Relaxed crystal structures

LuTiO3I (C2/m), relaxed in optB86b-vdW:
{"group": "C2/m", "cell": {"a": 9.532, "b": 3.911, "c": 12.262, "beta": 102.86}, "sites": [["Lu", "4i", 0.258, 0, 0.2309], ["Ti", "4i", 0.1257, 0, 0.9443], ["O", "4i", 0.0712, 0, 0.0994], ["O", "4i", 0.1725, 0, 0.8053], ["O", "4i", 0.3304, 0, 0.0517], ["I", "4i", 0.3991, 0, 0.6331]]}

LuOBr (P4/nmm), relaxed in optB86b-vdW:
{"group": "P4/nmm", "origin": 2, "cell": {"a": 3.758, "c": 8.335}, "sites": [["Lu", "2c", 0.25, 0.25, 0.134], ["O", "2a", 0.75, 0.25, 0], ["Br", "2c", 0.25, 0.25, 0.6696]]}

LuTiO3Cl (C2/m), relaxed in optB86b-vdW:
{"group": "C2/m", "cell": {"a": 9.808, "b": 3.839, "c": 9.589, "beta": 106.61}, "sites": [["Lu", "4i", 0.2751, 0, 0.2982], ["Ti", "4i", 0.1174, 0, 0.9267], ["O", "4i", 0.0785, 0, 0.1273], ["O", "4i", 0.1492, 0, 0.7435], ["O", "4i", 0.3315, 0, 0.0665], ["Cl", "4i", 0.3865, 0, 0.5942]]}

LuThO3Br (P4/nmm), relaxed in optB86b-vdW:
{"group": "P4/nmm", "origin": 2, "cell": {"a": 3.883, "c": 13.59}, "sites": [["O", "2a", 0.75, 0.25, 0], ["Th", "2c", 0.25, 0.25, 0.1044], ["O", "4f", 0.75, 0.25, 0.2082], ["Lu", "2c", 0.25, 0.25, 0.712], ["Br", "2c", 0.25, 0.25, 0.4052]]}

LuZrO3I (C2/m), relaxed in optB86b-vdW:
{"group": "C2/m", "cell": {"a": 10.669, "b": 4.021, "c": 10.565, "beta": 108.76}, "sites": [["Lu", "4i", 0.2732, 0, 0.2775], ["Zr", "4i", 0.1144, 0, 0.9254], ["O", "4i", 0.0851, 0, 0.1202], ["O", "4i", 0.1666, 0, 0.7565], ["O", "4i", 0.326, 0, 0.0695], ["I", "4i", 0.3963, 0, 0.6046]]}

LuTiO3Br (C2/m), relaxed in optB86b-vdW:
{"group": "C2/m", "cell": {"a": 9.851, "b": 3.872, "c": 9.949, "beta": 106.63}, "sites": [["Lu", "4i", 0.2761, 0, 0.2863], ["Ti", "4i", 0.1181, 0, 0.9306], ["O", "4i", 0.0779, 0, 0.1232], ["O", "4i", 0.1535, 0, 0.756], ["O", "4i", 0.3315, 0, 0.0637], ["Br", "4i", 0.3909, 0, 0.5987]]}

LuThO3Cl (P4/nmm), relaxed in optB86b-vdW:
{"group": "P4/nmm", "origin": 2, "cell": {"a": 3.921, "c": 12.328}, "sites": [["O", "2a", 0.75, 0.25, 0], ["Lu", "2c", 0.25, 0.25, 0.0886], ["O", "4f", 0.75, 0.25, 0.2206], ["Th", "2c", 0.25, 0.25, 0.6944], ["Cl", "2c", 0.25, 0.25, 0.4281]]}

LuSBr (Pmmn), relaxed in optB86b-vdW:
{"group": "Pmmn", "origin": 2, "cell": {"a": 5.271, "b": 3.926, "c": 8.01}, "sites": [["Lu", "2b", 0.25, 0.75, 0.1346], ["S", "2a", 0.25, 0.25, 0.9068], ["Br", "2a", 0.25, 0.25, 0.3757]]}

LuZrO3Cl (P4/nmm), relaxed in optB86b-vdW:
{"group": "P4/nmm", "origin": 2, "cell": {"a": 3.642, "c": 12.634}, "sites": [["Lu", "2c", 0.25, 0.25, 0.2929], ["Zr", "2c", 0.25, 0.25, 0.8997], ["O", "2a", 0.75, 0.25, 0], ["O", "4f", 0.75, 0.25, 0.2002], ["Cl", "2c", 0.25, 0.25, 0.5932]]}

LuThO3I (P4/nmm), relaxed in optB86b-vdW:
{"group": "P4/nmm", "origin": 2, "cell": {"a": 3.912, "c": 14.697}, "sites": [["O", "2a", 0.75, 0.25, 0], ["Th", "2c", 0.25, 0.25, 0.0961], ["O", "4f", 0.75, 0.25, 0.1915], ["Lu", "2c", 0.25, 0.25, 0.7358], ["I", "2c", 0.25, 0.25, 0.3905]]}

Lu2O2ClF (P4/nmm), relaxed in optB86b-vdW:
{"group": "P4/nmm", "origin": 2, "cell": {"a": 3.787, "c": 12.008}, "sites": [["F", "2a", 0.75, 0.25, 0], ["Lu", "2c", 0.25, 0.25, 0.1298], ["O", "4f", 0.75, 0.25, 0.2229], ["Lu", "2c", 0.25, 0.25, 0.6837], ["Cl", "2c", 0.25, 0.25, 0.4283]]}

LuOI (P4/nmm), relaxed in optB86b-vdW:
{"group": "P4/nmm", "origin": 2, "cell": {"a": 3.853, "c": 9.17}, "sites": [["Lu", "2c", 0.25, 0.25, 0.1171], ["O", "2a", 0.75, 0.25, 0], ["I", "2c", 0.25, 0.25, 0.6778]]}
